Relaxed crystal structures

LaMnFeCrN4 (P4/nmm), relaxed in r2SCAN:
{"group": "P4/nmm", "origin": 2, "cell": {"a": 3.719, "c": 13.914}, "sites": [["La", "2c", 0.25, 0.25, 0.2155], ["Mn", "2c", 0.25, 0.25, 0.4314], ["Fe", "2c", 0.25, 0.25, 0.6215], ["Cr", "2c", 0.25, 0.25, 0.9536], ["N", "2a", 0.75, 0.25, 0], ["N", "2c", 0.25, 0.25, 0.8261], ["N", "4f", 0.75, 0.25, 0.367]]}

LaMnFeCrN4 (I-4), relaxed in r2SCAN:
{"group": "I-4", "cell": {"a": 5.291, "c": 6.947}, "sites": [["La", "2b", 0, 0, 0.5], ["Cr", "2a", 0, 0, 0], ["Fe", "2c", 0, 0.5, 0.25], ["Mn", "2d", 0, 0.5, 0.75], ["N", "8g", 0.1962, 0.1921, 0.1643]]}

LaMnFeCrN4 (P31), relaxed in r2SCAN:
{"group": "P3_1", "cell": {"a": 5.236, "c": 12.853}, "sites": [["La", "3a", 0.4053, -0.0009, 0.3333], ["Cr", "3a", 0.2927, 0.0031, 0.8338], ["Mn", "3a", 0.9426, 0.3406, 0.9128], ["Fe", "3a", 0.3465, 0.9446, 0.0874], ["N", "3a", 0.5216, 0.0595, 0.9496], ["N", "3a", 0.0564, 0.5323, 0.0552], ["N", "3a", 0.2609, 0.3406, 0.8318], ["N", "3a", 0.325, 0.247, 0.167]]}

LaMnFeCrN4 (Pmm2), relaxed in r2SCAN:
{"group": "Pmm2", "cell": {"a": 4.098, "b": 3.22, "c": 6.692}, "sites": [["La", "1a", 0, 0, 0], ["N", "1d", 0.5, 0.5, 0.0009], ["Fe", "1d", 0.5, 0.5, 0.2914], ["N", "1b", 0, 0.5, 0.2981], ["Cr", "1a", 0, 0, 0.499], ["N", "1c", 0.5, 0, 0.4904], ["N", "1b", 0, 0.5, 0.6977], ["Mn", "1d", 0.5, 0.5, 0.7047]]}

LaMnFeCrN4 (Cc), relaxed in r2SCAN:
{"group": "Cc", "cell": {"a": 5.233, "b": 9.215, "c": 8.624, "beta": 90.94}, "sites": [["La", "4a", 0, -0.0017, 0], ["Cr", "4a", 0.453, 0.8592, 0.256], ["Mn", "4a", 0.9581, 0.694, 0.1215], ["Fe", "4a", 0.9589, 0.6975, 0.3948], ["N", "4a", 0.2988, 0.7716, 0.0855], ["N", "4a", 0.3003, 0.7671, 0.4222], ["N", "4a", 0.3212, 0.0433, 0.2596], ["N", "4a", 0.803, 0.8556, 0.2567]]}

LaMnFeCrN4 (P1), relaxed in r2SCAN:
{"group": "P1", "cell": {"a": 5.747, "b": 5.802, "c": 31.156, "alpha": 90.3, "beta": 90.76, "gamma": 120.24}, "sites": [["La", "1a", 0, 0.349, 0.069], ["La", "1a", 0.6311, 0.6496, 0.1402], ["La", "1a", 0.3333, 0.0058, 0.2099], ["La", "1a", -0.0045, 0.3619, 0.2763], ["La", "1a", 0.6556, 0.6698, 0.3443], ["La", "1a", 0.361, 0.0239, 0.4129], ["La", "1a", 0.0204, 0.3789, 0.4804], ["La", "1a", 0.6797, 0.6894, 0.5472], ["La", "1a", 0.3687, 0.0315, 0.6173], ["Fe", "1a", 0.39, 0.0002, 0.1082], ["Fe", "1a", -0.0187, 0.4244, 0.1739], ["Fe", "1a", 0.5689, 0.5865, 0.2421], ["Fe", "1a", 0.423, 0.0145, 0.3106], ["Fe", "1a", 0.0083, 0.4441, 0.3782], ["Fe", "1a", 0.5929, 0.6022, 0.446], ["Fe", "1a", 0.4464, 0.0311, 0.5145], ["Fe", "1a", 0.0242, 0.4633, 0.5836], ["Fe", "1a", 0.6073, 0.6185, 0.6472], ["Mn", "1a", 0.4721, 0.318, 0.0281], ["Mn", "1a", 0.328, -0.014, 0.7209], ["Mn", "1a", 0.805, -0.025, 0.7234], ["Mn", "1a", 0.316, 0.4812, 0.721], ["Mn", "1a", 0.8034, 0.4759, 0.7233], ["Mn", "1a", -0.0207, 0.3135, 0.7994], ["Mn", "1a", 0.4796, 0.3145, 0.8005], ["Mn", "1a", -0.0213, 0.8133, 0.7993], ["Mn", "1a", 0.4776, 0.8131, 0.8], ["Cr", "1a", 0.5035, 0.8317, 0.0179], ["Cr", "1a", 0.1381, 0.1488, 0.8779], ["Cr", "1a", 0.6356, 0.1426, 0.8774], ["Cr", "1a", 0.1402, 0.6445, 0.878], ["Cr", "1a", 0.6403, 0.6463, 0.8773], ["Cr", "1a", 0.3177, -0.0112, 0.9543], ["Cr", "1a", 0.8351, -0.0066, 0.9573], ["Cr", "1a", 0.3173, 0.4793, 0.9552], ["Cr", "1a", 0.8323, 0.4949, 0.9578], ["N", "1a", 0.3685, 0.2923, 0.0869], ["N", "1a", 0.5685, 0.8648, 0.0711], ["N", "1a", 0.667, 0.1239, 0.1514], ["N", "1a", 0.0959, 0.683, 0.1288], ["N", "1a", 0.8688, 0.5817, 0.2176], ["N", "1a", 0.2885, 0.4312, 0.1987], ["N", "1a", 0.4264, 0.3167, 0.2857], ["N", "1a", 0.5669, 0.8875, 0.2665], ["N", "1a", 0.7006, 0.1397, 0.3541], ["N", "1a", 0.1239, 0.7095, 0.334], ["N", "1a", 0.8924, 0.5978, 0.4217], ["N", "1a", 0.3172, 0.4505, 0.4019], ["N", "1a", 0.4462, 0.3285, 0.4888], ["N", "1a", 0.5914, 0.9044, 0.4703], ["N", "1a", 0.7208, 0.158, 0.5592], ["N", "1a", 0.1483, 0.7215, 0.5372], ["N", "1a", 0.902, 0.6527, 0.6189], ["N", "1a", 0.3444, 0.4798, 0.6036], ["N", "1a", 0.4791, 0.3121, 0.686], ["N", "1a", 0.4922, 0.8165, 0.6843], ["N", "1a", 0.1519, 0.1483, 0.7577], ["N", "1a", 0.6429, 0.1453, 0.7638], ["N", "1a", 0.1519, 0.6497, 0.7573], ["N", "1a", 0.6376, 0.6424, 0.7644], ["N", "1a", 0.3025, -0.0218, 0.8378], ["N", "1a", 0.8004, -0.0249, 0.8388], ["N", "1a", 0.3046, 0.4765, 0.8383], ["N", "1a", 0.8005, 0.475, 0.8382], ["N", "1a", -0.0249, 0.3168, 0.9166], ["N", "1a", 0.4867, 0.3196, 0.9165], ["N", "1a", -0.0187, 0.8166, 0.9166], ["N", "1a", 0.4828, 0.8181, 0.9151], ["N", "1a", 0.1583, 0.1611, -0.0091], ["N", "1a", 0.6593, 0.1592, -0.0061], ["N", "1a", 0.1722, 0.6591, -0.0055], ["N", "1a", 0.6524, 0.6559, -0.0075]]}

LaMnFeCrN4 (P1), relaxed in r2SCAN:
{"group": "P1", "cell": {"a": 5.716, "b": 5.772, "c": 35.488, "alpha": 87.65, "beta": 91.07, "gamma": 120.13}, "sites": [["La", "1a", 0.349, 0, 0], ["La", "1a", 0.9661, 0.2918, 0.0658], ["La", "1a", 0.6173, 0.588, 0.1249], ["La", "1a", 0.3125, 0.9207, 0.184], ["La", "1a", 0.9611, 0.2528, 0.2442], ["La", "1a", 0.6123, 0.5403, 0.304], ["La", "1a", 0.3087, 0.8726, 0.3642], ["La", "1a", 0.9587, 0.2056, 0.4237], ["La", "1a", 0.6093, 0.4956, 0.4828], ["La", "1a", 0.291, 0.8162, 0.545], ["Fe", "1a", 0.54, 0.5369, 0.0339], ["Fe", "1a", 0.3867, 0.9428, 0.0932], ["Fe", "1a", 0.9646, 0.3511, 0.154], ["Fe", "1a", 0.5399, 0.489, 0.2139], ["Fe", "1a", 0.3824, 0.8954, 0.2736], ["Fe", "1a", 0.9606, 0.303, 0.3334], ["Fe", "1a", 0.537, 0.4415, 0.3933], ["Fe", "1a", 0.3797, 0.848, 0.4536], ["Fe", "1a", 0.9512, 0.2582, 0.5143], ["Fe", "1a", 0.5299, 0.3967, 0.5707], ["Mn", "1a", 0.2398, 0.2419, 0.6367], ["Mn", "1a", 0.731, 0.2375, 0.6362], ["Mn", "1a", 0.2504, 0.7451, 0.6365], ["Mn", "1a", 0.7313, 0.7342, 0.6379], ["Mn", "1a", 0.3928, 0.0485, 0.7069], ["Mn", "1a", 0.8897, 0.0466, 0.7057], ["Mn", "1a", 0.8887, 0.5468, 0.7057], ["Mn", "1a", 0.3857, -0.0136, 0.9101], ["Mn", "1a", 0.8779, 0.0069, 0.9086], ["Mn", "1a", 0.8792, 0.4911, 0.9094], ["Cr", "1a", 0.3867, 0.5456, 0.7059], ["Cr", "1a", 0.0443, 0.3553, 0.7754], ["Cr", "1a", 0.5421, 0.3554, 0.7749], ["Cr", "1a", 0.0371, 0.8552, 0.7752], ["Cr", "1a", 0.5376, 0.8556, 0.775], ["Cr", "1a", 0.2113, 0.1817, 0.8445], ["Cr", "1a", 0.7058, 0.1787, 0.8431], ["Cr", "1a", 0.2197, 0.6757, 0.844], ["Cr", "1a", 0.7109, 0.6753, 0.8442], ["Cr", "1a", -0.0201, 0.4096, 0.9766], ["N", "1a", 0.2095, 0.3436, 1.0012], ["N", "1a", 0.8137, 0.4769, 0.0121], ["N", "1a", 0.4026, 0.2612, 0.0734], ["N", "1a", 0.5328, 0.8284, 0.0538], ["N", "1a", 0.6617, 0.0537, 0.1316], ["N", "1a", 0.0892, 0.6358, 0.1156], ["N", "1a", 0.8403, 0.4893, 0.192], ["N", "1a", 0.269, 0.3476, 0.1749], ["N", "1a", 0.3897, 0.2065, 0.2519], ["N", "1a", 0.532, 0.7833, 0.2344], ["N", "1a", 0.6564, 0.007, 0.3117], ["N", "1a", 0.0822, 0.5825, 0.2944], ["N", "1a", 0.839, 0.4444, 0.3714], ["N", "1a", 0.2673, 0.3033, 0.3542], ["N", "1a", 0.3838, 0.1538, 0.4307], ["N", "1a", 0.5317, 0.7363, 0.4145], ["N", "1a", 0.6488, -0.0393, 0.4928], ["N", "1a", 0.0802, 0.5293, 0.4732], ["N", "1a", 0.8269, 0.4409, 0.5451], ["N", "1a", 0.269, 0.2712, 0.5325], ["N", "1a", 0.3983, 0.079, 0.6049], ["N", "1a", 0.4176, 0.5856, 0.604], ["N", "1a", 0.0657, 0.3959, 0.6676], ["N", "1a", 0.5598, 0.3879, 0.6743], ["N", "1a", 0.0714, 0.8978, 0.6687], ["N", "1a", 0.5627, 0.8936, 0.6739], ["N", "1a", 0.2152, 0.1989, 0.7388], ["N", "1a", 0.7107, 0.1982, 0.7401], ["N", "1a", 0.2124, 0.7036, 0.7386], ["N", "1a", 0.7109, 0.6977, 0.7401], ["N", "1a", 0.3733, 0.0147, 0.8079], ["N", "1a", 0.8779, 0.0166, 0.8076], ["N", "1a", 0.3824, 0.517, 0.8087], ["N", "1a", 0.8845, 0.5193, 0.8077], ["N", "1a", 0.034, 0.3337, 0.8745], ["N", "1a", 0.5472, 0.3295, 0.8765], ["N", "1a", 0.0465, 0.839, 0.8785], ["N", "1a", 0.5532, 0.8482, 0.8751], ["N", "1a", 0.1498, 0.7007, 0.9465], ["N", "1a", 0.7143, 0.1646, 0.945]]}

LaMnFeCrN4 (P1), relaxed in r2SCAN:
{"group": "P1", "cell": {"a": 5.802, "b": 5.833, "c": 33.606, "alpha": 90.01, "beta": 87.39, "gamma": 120.57}, "sites": [["La", "1a", 0.998, 0.338, 0.0706], ["La", "1a", 0.5952, 0.6195, 0.137], ["La", "1a", 0.2662, 0.9595, 0.2014], ["La", "1a", 0.8994, 0.3001, 0.2627], ["La", "1a", 0.529, 0.5902, 0.3258], ["La", "1a", 0.2041, 0.9276, 0.3888], ["La", "1a", 0.834, 0.2664, 0.4514], ["La", "1a", 0.4652, 0.5584, 0.5143], ["La", "1a", 0.1441, 0.889, 0.578], ["La", "1a", 0.7777, 0.2306, 0.6391], ["Fe", "1a", 0.3699, 0.9785, 0.1077], ["Fe", "1a", 0.9297, 0.3876, 0.1685], ["Fe", "1a", 0.4862, 0.5315, 0.2317], ["Fe", "1a", 0.3125, 0.9433, 0.2949], ["Fe", "1a", 0.8657, 0.3563, 0.3575], ["Fe", "1a", 0.4203, 0.4973, 0.4203], ["Fe", "1a", 0.2471, 0.9106, 0.4831], ["Fe", "1a", 0.8021, 0.324, 0.5456], ["Fe", "1a", 0.3592, 0.4581, 0.6101], ["Fe", "1a", 0.339, 0.7169, 0.6819], ["Mn", "1a", 0.4849, 0.3122, 0.0353], ["Mn", "1a", 0.8579, 0.7721, 0.6805], ["Mn", "1a", 0.4828, 0.0711, 0.748], ["Mn", "1a", 0.9592, 0.059, 0.7515], ["Mn", "1a", 0.4695, 0.5617, 0.7489], ["Mn", "1a", 0.9601, 0.5599, 0.7497], ["Mn", "1a", 0.1048, 0.381, 0.8231], ["Mn", "1a", 0.601, 0.377, 0.8236], ["Mn", "1a", 0.1033, 0.8792, 0.8226], ["Mn", "1a", 0.6001, 0.8776, 0.8235], ["Cr", "1a", 0.5249, 0.8348, 0.0246], ["Cr", "1a", 0.3039, 0.2496, 0.6859], ["Cr", "1a", 0.2331, 0.1944, 0.8955], ["Cr", "1a", 0.7288, 0.1919, 0.8948], ["Cr", "1a", 0.2308, 0.6931, 0.8954], ["Cr", "1a", 0.7314, 0.6954, 0.8952], ["Cr", "1a", 0.3608, 0.5034, 0.9666], ["Cr", "1a", 0.8812, 0.5187, 0.9692], ["Cr", "1a", 0.3612, 1.0153, 0.9677], ["Cr", "1a", 0.873, 1.0128, 0.9676], ["N", "1a", 0.3463, 0.2713, 0.0898], ["N", "1a", 0.5646, 0.8526, 0.0743], ["N", "1a", 0.6237, 0.0924, 0.1481], ["N", "1a", 0.0656, 0.6583, 0.1271], ["N", "1a", 0.7964, 0.5324, 0.2094], ["N", "1a", 0.2229, 0.3867, 0.1921], ["N", "1a", 0.3258, 0.2518, 0.2726], ["N", "1a", 0.4746, 0.8264, 0.2546], ["N", "1a", 0.5685, 0.0569, 0.3356], ["N", "1a", 0.0013, 0.6344, 0.3171], ["N", "1a", 0.7287, 0.4965, 0.3982], ["N", "1a", 0.1613, 0.3539, 0.3799], ["N", "1a", 0.2581, 0.2186, 0.4612], ["N", "1a", 0.4062, 0.7923, 0.4426], ["N", "1a", 0.5098, 0.0251, 0.5231], ["N", "1a", 0.9351, 0.6029, 0.5056], ["N", "1a", 0.6551, 0.4477, 0.5867], ["N", "1a", 0.1043, 0.3418, 0.5685], ["N", "1a", 0.3805, 0.7784, 0.6281], ["N", "1a", 0.1059, 0.0997, 0.6415], ["N", "1a", 0.1466, 0.3988, 0.7178], ["N", "1a", 0.655, 0.4185, 0.71], ["N", "1a", 0.1617, 0.9069, 0.715], ["N", "1a", 0.6483, 0.8982, 0.714], ["N", "1a", 0.2922, 0.2263, 0.7852], ["N", "1a", 0.7804, 0.2155, 0.7875], ["N", "1a", 0.2913, 0.7162, 0.7858], ["N", "1a", 0.7768, 0.7186, 0.7867], ["N", "1a", 0.4116, 0.0341, 0.8587], ["N", "1a", 0.9128, 0.0375, 0.8586], ["N", "1a", 0.4111, 0.5341, 0.8586], ["N", "1a", 0.9108, 0.5318, 0.8581], ["N", "1a", 0.0494, 0.3537, 0.9303], ["N", "1a", 0.5572, 0.3555, 0.9311], ["N", "1a", 0.052, 0.8515, 0.9307], ["N", "1a", 0.5527, 0.8543, 0.9293], ["N", "1a", 0.1932, 0.1777, -0.0007], ["N", "1a", 0.6933, 0.1732, 0.0023], ["N", "1a", 0.2045, 0.6745, 0.0033], ["N", "1a", 0.6871, 0.6677, 0.0008]]}

LaMnFeCrN4 (P32), relaxed in r2SCAN:
{"group": "P3_2", "cell": {"a": 5.335, "c": 12.512}, "sites": [["La", "3a", -0.0074, 0.3632, 0.0833], ["Fe", "3a", 0.4105, 0.0111, 0.1679], ["Mn", "3a", 0.6872, 0.6845, 0.2502], ["Cr", "3a", 0.0205, 0.4116, 0.3356], ["N", "3a", 0.5152, 0.4031, 0.1243], ["N", "3a", 0.5137, 0.8966, 0.0337], ["N", "3a", 0.7458, 0.0887, 0.2644], ["N", "3a", 0.0902, 0.7161, 0.2451]]}

LaMnFeCrN4 (P31), no spin, relaxed in r2SCAN:
{"group": "P3_1", "cell": {"a": 5.054, "c": 12.512}, "sites": [["La", "3a", 0.3635, -0.0002, 0.3333], ["Cr", "3a", 0.3285, -0.002, 0.8325], ["Mn", "3a", 0.9902, 0.3918, 0.9141], ["Fe", "3a", 0.3949, 0.9924, 0.0852], ["N", "3a", 0.5917, 0.1064, 0.9498], ["N", "3a", 0.1105, 0.5861, 0.0465], ["N", "3a", 0.2684, 0.3305, 0.8394], ["N", "3a", 0.3417, 0.2762, 0.1619]]}

LaMnFeCrN4 (P1), no spin, relaxed in r2SCAN:
{"group": "P1", "cell": {"a": 5.513, "b": 5.571, "c": 35.373, "alpha": 87.49, "beta": 91.07, "gamma": 120.61}, "sites": [["La", "1a", 0.349, 0, 0], ["La", "1a", 0.9885, 0.3064, 0.0639], ["La", "1a", 0.6412, 0.595, 0.1227], ["La", "1a", 0.3336, 0.9209, 0.1822], ["La", "1a", 0.9789, 0.2499, 0.2422], ["La", "1a", 0.6287, 0.5377, 0.302], ["La", "1a", 0.32, 0.8675, 0.3618], ["La", "1a", 0.973, 0.1996, 0.4219], ["La", "1a", 0.6284, 0.4904, 0.4806], ["La", "1a", 0.3227, 0.8079, 0.544], ["Fe", "1a", 0.5638, 0.5434, 0.0329], ["Fe", "1a", 0.4056, 0.9445, 0.0914], ["Fe", "1a", 0.9844, 0.351, 0.1528], ["Fe", "1a", 0.5574, 0.4856, 0.2122], ["Fe", "1a", 0.3989, 0.8918, 0.2722], ["Fe", "1a", 0.9738, 0.2963, 0.3319], ["Fe", "1a", 0.5491, 0.4339, 0.3919], ["Fe", "1a", 0.3957, 0.8401, 0.4513], ["Fe", "1a", 0.9725, 0.248, 0.5126], ["Fe", "1a", 0.5548, 0.3772, 0.5688], ["Mn", "1a", 0.3179, 0.3056, 0.6326], ["Mn", "1a", 0.7136, 0.2392, 0.6415], ["Mn", "1a", 0.3145, 0.7519, 0.6334], ["Mn", "1a", 0.7572, 0.7447, 0.6373], ["Mn", "1a", 0.3657, 0.0625, 0.6992], ["Mn", "1a", 0.9298, 0.1695, 0.7044], ["Mn", "1a", 0.9273, 0.6217, 0.7033], ["Mn", "1a", 0.3818, -0.0296, 0.9081], ["Mn", "1a", 0.8598, 0.0608, 0.8962], ["Mn", "1a", 0.9204, 0.5101, 0.9072], ["Cr", "1a", 0.3734, 0.6214, 0.7035], ["Cr", "1a", 0.0473, 0.3751, 0.7717], ["Cr", "1a", 0.5624, 0.4852, 0.7699], ["Cr", "1a", 0.0283, 0.9312, 0.7723], ["Cr", "1a", 0.5988, 0.9402, 0.7707], ["Cr", "1a", 0.2588, 0.2524, 0.8418], ["Cr", "1a", 0.6931, 0.2393, 0.841], ["Cr", "1a", 0.205, 0.7874, 0.8384], ["Cr", "1a", 0.6983, 0.6787, 0.8433], ["Cr", "1a", -0.0098, 0.4042, 0.9738], ["N", "1a", 0.2559, 0.3862, 0.9991], ["N", "1a", 0.812, 0.4737, 0.0082], ["N", "1a", 0.4278, 0.2576, 0.0708], ["N", "1a", 0.5364, 0.8124, 0.0553], ["N", "1a", 0.6882, 0.0652, 0.1288], ["N", "1a", 0.1192, 0.6434, 0.1166], ["N", "1a", 0.8434, 0.479, 0.1889], ["N", "1a", 0.2792, 0.3556, 0.1759], ["N", "1a", 0.4165, 0.1982, 0.249], ["N", "1a", 0.543, 0.766, 0.2354], ["N", "1a", 0.6766, 0.0168, 0.3086], ["N", "1a", 0.1122, 0.5845, 0.2955], ["N", "1a", 0.8378, 0.4292, 0.3683], ["N", "1a", 0.272, 0.3009, 0.355], ["N", "1a", 0.4108, 0.1436, 0.4282], ["N", "1a", 0.5306, 0.7099, 0.4149], ["N", "1a", 0.6759, -0.0426, 0.4888], ["N", "1a", 0.1059, 0.5302, 0.4743], ["N", "1a", 0.8258, 0.3859, 0.5427], ["N", "1a", 0.2773, 0.2642, 0.5325], ["N", "1a", 0.4383, 0.0983, 0.6044], ["N", "1a", 0.5058, 0.6296, 0.5975], ["N", "1a", 0.0937, 0.4098, 0.6609], ["N", "1a", 0.5927, 0.4214, 0.6713], ["N", "1a", 0.1098, 0.9042, 0.6591], ["N", "1a", 0.6215, 0.9078, 0.6688], ["N", "1a", 0.2491, 0.2524, 0.735], ["N", "1a", 0.7399, 0.2727, 0.7366], ["N", "1a", 0.2383, 0.7687, 0.7386], ["N", "1a", 0.748, 0.7763, 0.7325], ["N", "1a", 0.3951, 0.0891, 0.8025], ["N", "1a", 0.8897, 0.0705, 0.8093], ["N", "1a", 0.3889, 0.5838, 0.8065], ["N", "1a", 0.8854, 0.5662, 0.8039], ["N", "1a", 0.0482, 0.387, 0.8689], ["N", "1a", 0.552, 0.3667, 0.8797], ["N", "1a", 0.045, 0.8859, 0.8782], ["N", "1a", 0.5333, 0.8658, 0.8698], ["N", "1a", 0.1485, 0.7217, 0.944], ["N", "1a", 0.7258, 0.162, 0.9382]]}

LaMnFeCrN4 (Pmm2), relaxed in r2SCAN+rVV10:
{"group": "Pmm2", "cell": {"a": 4.086, "b": 3.205, "c": 6.673}, "sites": [["La", "1a", 0, 0, 0], ["N", "1d", 0.5, 0.5, 0.0008], ["Fe", "1d", 0.5, 0.5, 0.2906], ["N", "1b", 0, 0.5, 0.2978], ["Cr", "1a", 0, 0, 0.4991], ["N", "1c", 0.5, 0, 0.491], ["N", "1b", 0, 0.5, 0.6979], ["Mn", "1d", 0.5, 0.5, 0.7045]]}

LaMnFeCrN4 (P21/c), relaxed in r2SCAN:
{"group": "P2_1/c", "cell": {"a": 5.229, "b": 11.483, "c": 13.056, "beta": 89.77}, "sites": [["La", "4e", 0.0153, 0.1085, 0.3579], ["La", "4e", 0.4861, 0.6108, 0.3558], ["Mn", "4e", 0.0992, 0.6894, 0.9237], ["Mn", "4e", 0.3908, 0.6418, 0.7502], ["Fe", "4e", 0.1117, 0.1407, 0.7549], ["Fe", "4e", 0.398, 0.1915, 0.9281], ["Cr", "4e", 0.0933, 0.5696, 0.563], ["Cr", "4e", 0.4142, 0.0714, 0.5662], ["N", "4e", 0.1326, 0.7465, 0.2878], ["N", "4e", 0.1406, 0.5266, 0.696], ["N", "4e", 0.2374, 0.0489, 0.9822], ["N", "4e", 0.2493, 0.1991, 0.5219], ["N", "4e", 0.2539, 0.6975, 0.5172], ["N", "4e", 0.2621, 0.5485, 0.9837], ["N", "4e", 0.356, 0.0273, 0.7001], ["N", "4e", 0.3623, 0.245, 0.293]]}

LaGa3N4 (Pbca), no spin, relaxed in r2SCAN:
{"group": "Pbca", "cell": {"a": 5.432, "b": 11.923, "c": 13.889}, "sites": [["La", "8c", 0.0674, 0.0933, 0.1416], ["Ga", "8c", 0.0522, 0.1426, 0.7487], ["Ga", "8c", 0.1274, 0.5639, 0.9391], ["Ga", "8c", 0.1364, 0.6971, 0.5556], ["N", "8c", 0.1957, 0.7378, 0.6909], ["N", "8c", 0.1989, 0.191, 0.9839], ["N", "8c", 0.2075, 0.5359, 0.8045], ["N", "8c", 0.2254, 0.0487, 0.5379]]}

LaGa3N4 (P3121), no spin, relaxed in r2SCAN:
{"group": "P3_121", "cell": {"a": 5.307, "c": 12.826}, "sites": [["La", "3a", 0.4066, 0, "1/3"], ["Ga", "3b", 0.2936, 0, "5/6"], ["Ga", "6c", 0.056, 0.4173, 0.4198], ["N", "6c", 0.0542, 0.5541, 0.0502], ["N", "6c", 0.0968, 0.7561, 0.5036]]}
